Relaxed structures from a DFT study of a Si dangling bond (backed by two Si and one O) near the interface of HfO2/SiO2 on Si(001)

They can include metastable forms and reference structures, such as a clean host or a free molecule. Learned potentials proposed many of the starting structures, and made any amorphous part.

A reaction's end (H4Hf33O130Si122, charge +1, net moment 1 μB), relaxed in r2SCAN:
289
Lattice="10.8885 0 0 0 10.8885 0 1.0762 -0.3654 37.9438" pbc="T T T"
O 2.906 2.606 0.175
O 8.359 8.084 0.197
Si 9.487 9.253 0.243
Si 1.453 1.93 0.308
Si 4.047 3.809 0.282
Si 2.021 7.021 0.352
Si 7.537 1.78 0.53
Si 7.248 6.935 0.477
Si 4.196 9.302 0.46
Si 9.197 3.571 0.585
H 1.95 0.445 0.733
Si 0.267 8.123 1.527
Si 5.72 2.773 1.636
Si 8.498 -0.002 1.688
Si 3.038 5.428 1.7
Si 8.341 5.364 1.794
Si 5.708 8.122 1.777
Si 0.081 2.787 1.912
Si 3.064 10.737 1.876
Si 4.353 1.426 3.037
Si 9.81 6.78 3
Si 1.591 4.156 3.093
Si 4.359 6.749 3.131
Si 1.52 9.443 3.068
Si 7.068 9.561 3.052
Si 9.791 1.244 3.195
Si 6.962 4.084 3.161
Si 5.671 -0.004 4.415
Si 2.941 2.734 4.411
Si 8.376 2.68 4.446
Si 2.951 8.129 4.425
Si 8.43 8.149 4.378
Si 5.673 5.433 4.545
Si 0.23 5.477 4.456
Si 0.27 10.815 4.521
Si 1.627 1.349 5.809
Si 7.015 1.346 5.808
Si 4.278 4.064 5.83
Si 9.755 4.068 5.786
Si 1.587 6.809 5.817
Si 7.079 6.816 5.811
Si 4.309 9.516 5.783
Si 9.752 9.471 5.82
Si 8.386 -0.027 7.14
Si 0.234 2.709 7.15
Si 2.973 -0.007 7.177
Si 5.661 2.707 7.16
Si 2.934 5.445 7.167
Si 8.412 5.429 7.173
Si 0.226 8.137 7.186
Si 5.688 8.166 7.156
Si 9.739 1.342 8.498
Si 4.335 1.356 8.542
Si 1.581 4.089 8.517
Si 7.02 4.066 8.516
Si 4.317 6.791 8.515
Si 1.59 9.508 8.519
Si 7.048 9.524 8.526
Si 9.761 6.783 8.554
Si 5.713 0.004 9.888
Si 11.078 -0.041 9.851
Si 8.366 2.689 9.87
Si 2.976 2.76 9.858
Si 5.67 5.426 9.883
Si 11.115 5.421 9.904
Si 2.971 8.162 9.877
Si 8.388 8.154 9.899
Si 1.583 1.359 11.097
Si 9.7 4.065 11.216
Si 1.602 6.801 11.236
Si 7.008 6.797 11.246
Si 4.371 9.519 11.219
Si 7.045 1.34 11.306
Si 4.337 4.084 11.294
Si 9.725 9.516 11.288
Si 2.987 0.067 12.428
Si 11.077 2.636 12.451
Si 8.357 5.442 12.599
Si 2.982 5.497 12.622
Si 11.129 8.154 12.6
Si 8.346 -0.058 12.715
Si 5.696 2.709 12.681
Si 5.697 8.166 12.65
Si 1.544 4.024 13.724
Si 1.685 9.59 13.768
Si 9.801 1.307 13.946
Si 4.298 1.295 13.958
Si 9.751 6.798 13.954
Si 7.028 4.104 14.053
Si 4.266 6.906 14.063
Si 7.015 9.466 14.175
Si 2.637 2.504 15.084
Si 10.958 5.166 15.095
Si 0.572 0.167 15.185
Si 8.745 2.95 15.209
Si 3.292 8.757 15.248
Si 5.859 5.753 15.328
Si 5.111 10.383 15.269
Si 8.254 7.832 15.478
O 1.582 1.374 15.623
O 9.865 4.064 15.69
O 7.074 6.747 15.777
H 0.869 5.793 16.17
O 3.058 3.336 16.411
O 8.191 2.169 16.529
O 11.209 10.227 16.578
H 5.392 -0.073 16.667
O 5.097 5.414 16.725
O 2.499 8.633 16.707
O 8.923 8.101 16.956
Si 1.292 9.346 17.559
O 6.481 3.564 17.861
Si 7.856 2.721 18.017
Si 2.591 3.381 17.964
O 10.029 5.908 17.974
O 1.067 3.974 18.08
Si 5.311 4.65 18.127
Si 9.791 7.496 18.202
O 11.233 8.229 18.241
O 9.222 3.472 18.509
O 2.683 1.889 18.555
O 3.828 4.206 18.643
Si 10.5 4.497 18.648
O 1.971 10.254 18.709
O 7.419 1.522 18.979
O 5.948 5.576 19.29
Si 2.071 0.765 19.526
O 9.001 7.734 19.625
O 0.57 1.292 19.88
O 6.663 10.081 19.978
O 10.723 4.766 20.215
Si 7.528 0.554 20.255
O 9.128 0.276 20.415
Si 6.381 5.2 20.807
O 2.936 0.597 20.873
Si 10.387 1.05 21.041
O 7.826 4.546 21.079
Si 9.194 8.003 21.219
Hf 5.991 8.816 21.311
O 5.278 4.167 21.434
O 6.374 6.676 21.503
O 10.362 8.972 21.567
O 7.084 1.215 21.651
O 3.248 5.773 21.656
Hf 9.713 4.481 21.822
O 10.025 2.434 21.885
O 4.138 8.249 21.875
O 7.853 8.584 22.045
O 9.322 6.597 22.078
O 1.54 7.71 22.142
O 2.841 3.159 22.162
Si 3.881 4.38 22.187
O 11.037 0.298 22.325
Si 3.004 7.2 22.361
O 5.384 10.295 22.572
Hf 3.142 1.053 22.786
O 11.285 4.833 23.137
Hf 0.685 9.251 23.11
Hf 7.575 6.654 23.323
O 2.575 9.972 23.282
Hf 6.571 0.865 23.534
O 4.898 1.979 23.577
O 1.581 1.831 23.728
O 3.832 4.615 23.845
O 6.46 5.028 23.812
Hf 10.425 1.559 23.941
O 8.851 4.883 23.943
O 8.4 2.004 24
O 3.336 7.223 24.038
O 5.87 7.635 24.026
Hf 4.428 9.209 24.115
Hf 1.836 3.846 24.163
O 11.453 7.849 24.65
Hf 10.421 6.054 24.72
O 10.622 10.622 24.721
O 8.72 7.475 24.776
O 6.206 10.164 24.89
O 3.704 0.361 25.046
Hf 7.496 3.627 25
Hf 5.028 5.945 24.971
O 10.987 3.092 25.246
O 6.572 1.69 25.543
O 1.368 5.5 25.459
Hf 4.533 2.226 25.708
O 2.705 3.032 25.893
O 5.58 4.034 25.924
Hf 2.143 7.338 25.996
O 3.703 8.793 26.019
O 6.685 6.298 26.312
O 3.749 6.044 26.5
O 8.591 9.792 26.512
O 9.777 6.017 26.595
Hf 6.808 -0.223 26.749
O 1.44 0.797 26.839
Hf 8.286 7.609 26.767
Hf 10.509 10.443 26.771
O 7.984 3.78 26.897
O 1.267 9.142 26.856
Hf 3.008 10.498 26.883
O 9.911 1.475 27.025
Hf 0.925 2.738 27.139
O 4.674 0.918 27.345
O 6.485 8.835 27.549
Hf 6.495 4.94 27.874
O 9.963 7.967 28.007
O 1.925 6.92 28.06
O 7.252 1.155 28.186
O 10.378 3.936 28.189
O 2.225 3.812 28.313
Hf 8.862 2.521 28.361
O 4.887 3.692 28.443
Hf 3.363 5.493 28.476
O 8.01 6.194 28.533
Hf 9.942 5.88 28.729
O 5.207 6.41 28.839
O 2.758 9.737 28.848
O 10.604 10.355 28.862
Hf 0.821 8.536 28.958
Hf 5.582 1.907 29.183
O 0.911 1.888 29.337
O 7.279 3.491 29.392
Hf 5.755 8.345 29.372
O 5.391 10.498 29.642
O 3.719 1.529 29.896
O 11.05 6.967 30.108
Hf 2.341 2.988 30.186
O 9.262 1.91 30.265
O 2.894 5.134 30.373
O 7.369 8.219 30.358
Hf 3.589 10.379 30.494
Hf 10.881 0.515 30.562
O 9.513 4.702 30.707
O 4.39 8.489 30.881
O 0.914 9.389 30.872
O 5.833 2.534 31.229
Hf 7.909 3.27 31.373
O 1.932 0.885 31.588
O 1.029 3.716 31.634
Si 10.553 4.541 31.92
Si 7.693 8.432 31.923
O 3.475 3.402 32.076
O 7.065 4.955 32.078
Hf 11.145 7.897 32.112
O 9.154 7.877 32.206
O 9.868 0.113 32.263
O 2.373 7.24 32.25
O 7.44 9.982 32.289
Hf 2.486 5.212 32.43
Si 4.814 2.628 32.498
O 7.792 1.735 32.623
O 11.213 5.84 32.608
O 6.484 7.621 32.748
O 3.199 9.865 32.692
Si 8.393 0.271 32.894
O 4.247 1.15 32.898
O 4.708 5.97 32.931
Hf 4.041 7.977 32.931
Si 2.736 0.502 32.967
O 9.71 3.635 33.02
Si 6.356 5.969 33.078
O 5.43 3.343 33.837
O 11.193 8.729 33.925
O 1.903 0.822 34.285
O 2.427 5.216 34.406
O 8.253 0.082 34.524
O 7.15 5.877 34.51
Si 9.938 3.484 34.667
O 3.404 7.645 34.811
O 11.481 2.965 34.978
O 8.779 2.534 35.241
Si 1.918 2.05 35.339
O 3.468 2.577 35.326
Si 5.103 2.81 35.349
O 9.605 4.944 35.256
O 9.242 7.495 35.257
Si 10.751 8.146 35.348
Si 2.435 6.474 35.413
Si 7.804 1.259 35.525
O 6.188 1.586 35.511
Si 8.459 6.09 35.454
O 11.815 6.988 35.74
O 5.407 3.783 36.632
O 10.816 9.229 36.603
O 1.746 1.433 36.842
O 2.881 5.898 36.882
O 8.155 0.793 37.031
O 7.858 5.994 36.97
H 10.803 3.631 37.216
O 4.13 7.878 37.916

A reaction's end (H4Hf33O130Si122, charge +1, net moment 1 μB), relaxed in r2SCAN:
289
Lattice="10.8885 0 0 0 10.8885 0 1.0762 -0.3654 37.9438" pbc="T T T"
O 2.833 2.773 0.146
O 8.178 8.206 0.248
Si 9.426 9.291 0.249
Si 4.027 3.88 0.26
Si 1.567 1.781 0.402
Si 7.414 6.809 0.373
Si 1.994 7.065 0.353
Si 7.505 1.83 0.538
Si 4.036 9.473 0.458
Si 9.192 3.595 0.583
H 5.99 7.289 0.93
Si 0.217 8.16 1.514
Si 2.766 0.125 1.638
Si 5.662 2.8 1.627
Si 8.493 0.069 1.696
Si 3.019 5.491 1.707
Si 0.096 2.8 1.852
Si 8.367 5.361 1.867
Si 5.447 8.406 1.978
Si 4.269 1.408 2.977
Si 9.806 6.829 3.025
Si 1.488 9.551 2.995
Si 1.562 4.184 3.073
Si 7.094 9.632 3.081
Si 9.776 1.333 3.197
Si 6.885 4.115 3.161
Si 4.268 6.799 3.203
Si 5.612 0.052 4.396
Si 8.331 2.734 4.445
Si 2.923 2.761 4.383
Si 2.857 8.227 4.422
Si 8.41 8.178 4.399
Si 0.234 -0.023 4.501
Si 0.219 5.504 4.459
Si 5.634 5.482 4.562
Si 1.597 1.394 5.794
Si 6.971 1.388 5.796
Si 4.235 4.096 5.824
Si 9.72 4.112 5.785
Si 1.542 6.865 5.82
Si 7.046 6.856 5.824
Si 9.727 9.526 5.819
Si 4.267 9.566 5.778
Si 8.347 0.02 7.132
Si 0.202 2.747 7.141
Si 2.938 0.043 7.175
Si 5.623 2.747 7.157
Si 2.899 5.492 7.156
Si 8.383 5.469 7.179
Si 5.646 8.212 7.152
Si 11.074 8.183 7.194
Si 4.301 1.398 8.543
Si 9.707 1.382 8.491
Si 1.547 4.133 8.507
Si 6.989 4.101 8.514
Si 4.284 6.829 8.511
Si 1.56 9.55 8.518
Si 7.012 9.568 8.52
Si 9.726 6.827 8.561
Si 11.045 -0.001 9.847
Si 5.68 0.044 9.887
Si 8.337 2.726 9.868
Si 2.942 2.805 9.853
Si 5.639 5.465 9.88
Si 11.085 5.461 9.902
Si 2.94 8.2 9.875
Si 8.35 8.197 9.897
Si 1.551 1.399 11.091
Si 9.671 4.102 11.214
Si 1.573 6.838 11.234
Si 6.976 6.834 11.245
Si 4.343 9.553 11.218
Si 7.016 1.377 11.304
Si 4.306 4.123 11.29
Si 9.693 9.555 11.285
Si 2.956 0.104 12.42
Si 11.049 2.673 12.45
Si 2.953 5.532 12.622
Si 8.329 5.479 12.595
Si 11.098 8.191 12.596
Si 8.317 -0.022 12.715
Si 5.666 2.745 12.676
Si 5.668 8.2 12.653
Si 1.518 4.057 13.726
Si 1.659 9.624 13.762
Si 9.777 1.339 13.944
Si 4.269 1.326 13.951
Si 7.003 4.136 14.047
Si 9.724 6.832 13.951
Si 4.242 6.934 14.065
Si 6.99 9.499 14.178
Si 2.613 2.533 15.083
Si 10.931 5.2 15.093
Si 0.547 0.197 15.185
Si 8.72 2.982 15.204
Si 3.266 8.785 15.239
Si 5.837 5.779 15.33
Si 5.082 10.416 15.264
Si 8.231 7.862 15.48
O 1.556 1.407 15.623
O 9.836 4.099 15.688
O 7.047 6.781 15.774
H 0.84 5.829 16.168
O 3.047 3.357 16.411
O 8.166 2.196 16.522
O 11.187 10.255 16.578
H 5.356 -0.035 16.663
O 5.093 5.424 16.731
O 2.472 8.652 16.696
O 8.901 8.116 16.961
Si 1.272 9.367 17.553
O 6.455 3.558 17.884
Si 7.842 2.73 18.019
Si 2.578 3.398 17.963
O 10.018 5.924 17.98
O 1.051 3.986 18.073
Si 5.298 4.66 18.134
Si 9.775 7.512 18.204
O 11.213 8.253 18.239
O 9.207 3.487 18.504
O 2.676 1.907 18.556
O 3.811 4.227 18.647
Si 10.487 4.508 18.646
O 1.964 10.27 18.699
O 7.431 1.514 18.972
O 5.944 5.584 19.295
Si 2.07 0.776 19.523
O 8.99 7.742 19.631
O 0.569 1.298 19.884
O 6.669 10.076 19.977
O 10.719 4.765 20.213
Si 7.533 0.551 20.252
O 9.132 0.269 20.419
Si 6.387 5.196 20.808
O 2.94 0.597 20.866
Si 10.39 1.045 21.045
O 7.831 4.539 21.075
Si 9.195 8 21.225
Hf 6 8.808 21.309
O 5.286 4.159 21.432
O 6.384 6.669 21.509
O 7.086 1.212 21.648
O 10.369 8.962 21.572
O 3.256 5.763 21.657
Hf 9.717 4.474 21.824
O 10.03 2.427 21.891
O 4.149 8.238 21.883
O 9.323 6.59 22.079
O 1.55 7.702 22.142
O 7.857 8.582 22.055
O 2.851 3.149 22.163
Si 3.891 4.371 22.186
O 11.042 0.288 22.325
Si 3.013 7.19 22.364
O 5.389 10.287 22.57
Hf 3.153 1.04 22.78
O 11.295 4.822 23.137
Hf 0.694 9.241 23.112
Hf 7.582 6.643 23.329
O 2.584 9.964 23.28
Hf 6.581 0.853 23.532
O 4.906 1.965 23.579
O 1.593 1.817 23.727
O 3.842 4.605 23.845
O 6.471 5.012 23.814
Hf 10.437 1.545 23.945
O 8.861 4.87 23.944
O 8.411 1.989 24.001
O 3.345 7.211 24.04
O 5.879 7.62 24.037
Hf 4.438 9.197 24.116
Hf 1.848 3.833 24.161
Hf 10.434 6.039 24.72
O 11.465 7.835 24.651
O 10.638 10.607 24.723
O 8.734 7.459 24.78
O 6.223 10.148 24.883
Hf 7.507 3.612 25.002
Hf 5.04 5.927 24.976
O 3.72 0.34 25.052
O 11.001 3.079 25.247
O 6.583 1.673 25.542
O 1.381 5.484 25.458
Hf 4.545 2.204 25.711
O 2.718 3.015 25.891
O 5.591 4.015 25.928
Hf 2.157 7.321 25.997
O 3.717 8.775 26.022
O 6.704 6.272 26.315
O 3.761 6.027 26.503
O 8.608 9.771 26.512
O 9.791 5.996 26.597
Hf 6.824 -0.246 26.744
O 1.459 0.779 26.842
Hf 8.301 7.588 26.77
Hf 10.527 10.423 26.773
O 8 3.757 26.898
O 1.282 9.122 26.859
Hf 3.025 10.477 26.891
O 9.93 1.455 27.02
Hf 0.943 2.719 27.137
O 4.692 0.895 27.348
O 6.503 8.811 27.545
Hf 6.51 4.915 27.879
O 9.976 7.944 28.011
O 1.939 6.902 28.062
O 7.271 1.128 28.182
O 10.395 3.911 28.19
O 2.242 3.796 28.311
Hf 8.88 2.495 28.358
O 4.903 3.665 28.45
Hf 3.379 5.478 28.48
O 8.026 6.168 28.54
Hf 9.958 5.854 28.73
O 5.228 6.387 28.839
O 2.771 9.715 28.855
O 10.624 10.336 28.864
Hf 0.835 8.514 28.961
Hf 5.602 1.878 29.183
O 0.936 1.864 29.346
O 7.297 3.46 29.391
Hf 5.783 8.322 29.374
O 5.414 10.468 29.644
O 3.739 1.495 29.897
O 11.066 6.939 30.109
Hf 2.374 2.966 30.179
O 9.279 1.876 30.261
O 2.918 5.117 30.377
O 7.399 8.207 30.361
Hf 3.612 10.352 30.501
Hf 10.905 0.489 30.57
O 9.539 4.66 30.713
O 4.411 8.454 30.874
O 0.925 9.358 30.877
O 5.858 2.493 31.229
Hf 7.935 3.225 31.369
O 1.953 0.848 31.607
O 1.071 3.685 31.627
Si 10.586 4.492 31.918
Si 7.72 8.4 31.929
O 3.508 3.374 32.065
O 7.087 4.916 32.056
Hf 11.169 7.856 32.109
O 9.176 7.834 32.215
O 9.885 0.091 32.269
O 2.395 7.205 32.253
O 7.465 9.942 32.321
Hf 2.515 5.175 32.439
Si 4.839 2.593 32.5
O 7.804 1.701 32.629
O 11.233 5.798 32.605
O 6.505 7.579 32.739
O 3.233 9.829 32.686
Si 8.414 0.242 32.91
O 4.27 1.117 32.9
O 4.731 5.93 32.934
Hf 4.067 7.944 32.924
Si 2.762 0.462 32.982
O 9.78 3.54 33.006
Si 6.379 5.926 33.059
O 5.445 3.319 33.836
O 11.217 8.717 33.916
O 1.951 0.743 34.321
O 2.435 5.204 34.416
O 8.28 0.072 34.543
O 7.206 5.825 34.477
Si 10.01 3.407 34.657
O 3.433 7.626 34.805
O 11.522 2.856 35.04
O 8.801 2.531 35.246
O 9.717 4.912 35.161
O 9.277 7.457 35.233
O 3.495 2.53 35.337
Si 10.773 8.141 35.337
Si 1.968 1.938 35.419
Si 5.118 2.802 35.357
Si 8.548 6.023 35.362
Si 2.458 6.466 35.417
Si 7.823 1.257 35.534
O 6.211 1.585 35.525
O 11.845 7.003 35.755
O 5.433 3.817 36.607
O 10.762 9.21 36.602
O 1.847 1.279 36.903
O 2.899 5.91 36.893
O 8.015 5.857 36.906
O 8.169 0.803 37.044
H 10.737 3.722 37.214
O 4.098 7.925 37.914

A reaction's end (H4Hf33O130Si122, charge +1, net moment 1 μB), relaxed in r2SCAN:
289
Lattice="10.8885 0 0 0 10.8885 0 1.0762 -0.3654 37.9438" pbc="T T T"
O 2.859 2.756 0.149
Si 4.039 3.88 0.252
Si 1.917 7.045 0.329
O 8.156 8.229 0.272
Si 9.417 9.27 0.251
Si 3.974 9.406 0.309
Si 1.592 1.764 0.399
Si 7.205 6.924 0.441
Si 7.521 1.854 0.53
Si 9.201 3.627 0.57
Si 5.385 7.957 1.517
Si 0.186 8.139 1.531
Si 2.81 0.085 1.609
Si 5.679 2.812 1.627
Si 8.572 0.122 1.677
Si 3.024 5.503 1.677
Si 0.116 2.821 1.829
Si 8.32 5.404 1.798
H 6.326 9.13 2.063
Si 4.28 1.408 2.949
Si 9.777 6.805 3.009
Si 1.503 9.54 2.968
Si 6.925 4.123 3.146
Si 1.571 4.198 3.059
Si 9.825 1.371 3.208
Si 4.29 6.789 3.187
Si 7.24 9.813 3.206
Si 5.608 0.096 4.418
Si 8.352 2.747 4.444
Si 2.933 2.763 4.362
Si 0.221 5.513 4.447
Si 2.884 8.232 4.39
Si 8.418 8.162 4.4
Si 0.264 -0.026 4.487
Si 5.652 5.469 4.545
Si 1.613 1.397 5.785
Si 6.992 1.413 5.808
Si 4.245 4.096 5.81
Si 9.737 4.121 5.785
Si 1.563 6.873 5.795
Si 7.038 6.858 5.823
Si 9.742 9.537 5.808
Si 4.28 9.563 5.771
Si 8.36 0.026 7.129
Si 0.216 2.749 7.135
Si 2.908 5.495 7.141
Si 2.953 0.049 7.166
Si 5.633 2.764 7.161
Si 8.395 5.478 7.173
Si 0.204 8.187 7.178
Si 5.652 8.216 7.154
Si 4.315 1.403 8.538
Si 9.72 1.387 8.488
Si 1.56 4.137 8.499
Si 7 4.114 8.514
Si 4.288 6.829 8.506
Si 1.571 9.557 8.509
Si 7.024 9.571 8.516
Si 9.741 6.835 8.55
Si 11.056 0.003 9.843
Si 2.953 2.809 9.848
Si 5.692 0.048 9.883
Si 8.347 2.732 9.864
Si 5.647 5.472 9.879
Si 11.096 5.465 9.894
Si 2.947 8.204 9.869
Si 8.364 8.201 9.892
Si 1.562 1.404 11.087
Si 9.682 4.107 11.209
Si 1.581 6.842 11.229
Si 6.988 6.84 11.241
Si 4.352 9.557 11.212
Si 7.026 1.382 11.3
Si 4.315 4.127 11.287
Si 9.704 9.559 11.281
Si 2.966 0.108 12.416
Si 11.059 2.677 12.446
Si 2.961 5.536 12.618
Si 8.338 5.482 12.592
Si 5.678 8.205 12.649
Si 11.106 8.193 12.593
Si 8.326 -0.018 12.711
Si 5.676 2.749 12.673
Si 1.527 4.061 13.724
Si 1.668 9.627 13.757
Si 4.278 1.33 13.948
Si 9.785 1.343 13.94
Si 7.012 4.139 14.045
Si 9.732 6.835 13.95
Si 4.25 6.938 14.061
Si 6.999 9.504 14.174
Si 2.62 2.536 15.081
Si 10.939 5.202 15.093
Si 0.555 0.198 15.18
Si 8.727 2.983 15.204
Si 3.274 8.789 15.237
Si 5.843 5.782 15.328
Si 5.09 10.42 15.262
Si 8.238 7.864 15.479
O 1.564 1.406 15.618
O 9.844 4.099 15.685
O 7.053 6.784 15.77
H 0.847 5.829 16.169
O 3.05 3.356 16.412
O 8.173 2.195 16.52
O 11.193 10.254 16.571
H 5.365 -0.032 16.66
O 5.098 5.426 16.728
O 2.478 8.655 16.691
O 8.907 8.117 16.96
Si 1.276 9.369 17.549
O 6.458 3.557 17.875
Si 7.845 2.729 18.018
Si 2.58 3.399 17.964
O 10.022 5.924 17.979
O 1.054 3.988 18.073
Si 5.303 4.659 18.131
Si 9.779 7.512 18.204
O 11.218 8.254 18.234
O 9.209 3.488 18.501
O 2.676 1.909 18.558
O 3.815 4.228 18.644
Si 10.489 4.509 18.648
O 1.966 10.273 18.695
O 7.431 1.516 18.973
O 5.948 5.58 19.294
Si 2.07 0.776 19.524
O 8.993 7.744 19.63
O 0.568 1.295 19.885
O 6.666 10.077 19.977
O 10.718 4.764 20.215
Si 7.531 0.55 20.253
O 9.13 0.268 20.417
Si 6.386 5.194 20.809
O 2.939 0.595 20.867
Si 10.388 1.043 21.046
O 7.829 4.536 21.076
Si 9.193 7.998 21.225
Hf 5.997 8.808 21.311
O 5.283 4.158 21.431
O 6.382 6.667 21.509
O 7.084 1.21 21.649
O 10.367 8.96 21.573
O 3.252 5.761 21.657
Hf 9.715 4.472 21.827
O 10.027 2.425 21.891
O 4.146 8.235 21.881
O 9.319 6.588 22.078
O 1.547 7.7 22.143
O 7.854 8.58 22.054
O 2.849 3.147 22.163
Si 3.887 4.369 22.187
O 11.039 0.286 22.326
Si 3.011 7.188 22.364
O 5.386 10.285 22.572
Hf 3.15 1.038 22.783
O 11.292 4.819 23.139
Hf 0.691 9.237 23.114
Hf 7.579 6.641 23.331
O 2.581 9.961 23.28
Hf 6.577 0.85 23.535
O 4.902 1.962 23.582
O 1.589 1.815 23.727
O 3.838 4.604 23.845
O 6.468 5.01 23.814
Hf 10.433 1.542 23.947
O 8.858 4.867 23.944
O 8.407 1.986 24.003
O 3.342 7.209 24.04
O 5.876 7.617 24.038
Hf 4.434 9.195 24.119
Hf 1.845 3.83 24.164
Hf 10.429 6.034 24.725
O 11.46 7.83 24.652
O 10.634 10.604 24.724
O 8.729 7.454 24.783
O 6.219 10.145 24.885
Hf 7.503 3.608 25.005
Hf 5.037 5.925 24.977
O 3.715 0.336 25.054
O 10.996 3.075 25.249
O 6.58 1.669 25.544
O 1.377 5.48 25.461
Hf 4.541 2.2 25.715
O 2.714 3.011 25.891
O 5.587 4.011 25.927
Hf 2.153 7.317 25.999
O 3.713 8.771 26.023
O 6.699 6.268 26.318
O 3.757 6.023 26.502
O 8.604 9.765 26.515
O 9.786 5.989 26.601
Hf 6.82 -0.252 26.747
O 1.454 0.774 26.845
Hf 8.296 7.582 26.775
Hf 10.522 10.419 26.776
O 7.994 3.751 26.901
O 1.277 9.117 26.861
Hf 3.02 10.472 26.895
O 9.924 1.45 27.024
Hf 0.935 2.714 27.139
O 4.687 0.888 27.35
O 6.498 8.808 27.551
Hf 6.505 4.909 27.882
O 9.97 7.936 28.015
O 1.935 6.896 28.063
O 7.265 1.122 28.186
O 10.388 3.905 28.196
O 2.236 3.786 28.311
Hf 8.873 2.489 28.364
O 4.898 3.658 28.448
Hf 3.373 5.469 28.478
O 8.019 6.162 28.544
Hf 9.952 5.848 28.735
O 5.219 6.381 28.841
O 2.767 9.709 28.859
O 10.617 10.328 28.866
Hf 0.83 8.507 28.964
Hf 5.594 1.87 29.187
O 0.924 1.857 29.349
O 7.292 3.456 29.395
Hf 5.77 8.318 29.378
O 5.403 10.465 29.65
O 3.729 1.491 29.898
O 11.061 6.932 30.112
Hf 2.362 2.958 30.182
O 9.271 1.869 30.267
O 2.907 5.109 30.373
O 7.384 8.2 30.367
Hf 3.602 10.346 30.508
Hf 10.896 0.481 30.574
O 9.531 4.652 30.727
O 4.403 8.453 30.885
O 0.92 9.352 30.878
O 5.852 2.482 31.231
Hf 7.926 3.223 31.376
O 1.943 0.841 31.608
O 1.06 3.681 31.635
Si 10.577 4.49 31.934
Si 7.708 8.395 31.935
O 3.503 3.369 32.062
O 7.076 4.91 32.065
Hf 11.158 7.854 32.115
O 9.167 7.833 32.213
O 9.878 0.08 32.273
O 2.388 7.201 32.255
O 7.455 9.939 32.323
Hf 2.51 5.171 32.434
Si 4.83 2.583 32.499
O 7.804 1.698 32.637
O 11.227 5.8 32.61
O 6.497 7.575 32.75
O 3.217 9.822 32.701
Si 8.407 0.236 32.915
O 4.259 1.109 32.898
O 4.722 5.924 32.935
Hf 4.056 7.937 32.936
Si 2.749 0.457 32.988
O 9.771 3.557 33.036
Si 6.371 5.921 33.071
O 5.442 3.304 33.835
O 11.202 8.706 33.924
O 1.936 0.753 34.321
O 2.417 5.173 34.408
O 8.27 0.06 34.548
O 7.188 5.818 34.491
Si 9.994 3.417 34.687
O 3.42 7.587 34.812
O 11.51 2.862 35.062
O 9.671 4.904 35.225
O 9.258 7.452 35.245
O 3.491 2.528 35.34
O 8.794 2.515 35.258
Si 10.756 8.123 35.343
Si 1.96 1.944 35.425
Si 5.115 2.793 35.356
Si 8.507 6.029 35.417
Si 2.434 6.429 35.414
Si 7.818 1.243 35.543
O 6.205 1.574 35.535
O 11.826 6.979 35.747
O 5.436 3.815 36.599
O 10.767 9.193 36.609
O 1.856 1.274 36.907
O 2.848 5.844 36.891
O 7.926 5.923 36.939
O 8.169 0.792 37.055
H 10.772 3.717 37.2
O 3.876 7.989 37.814
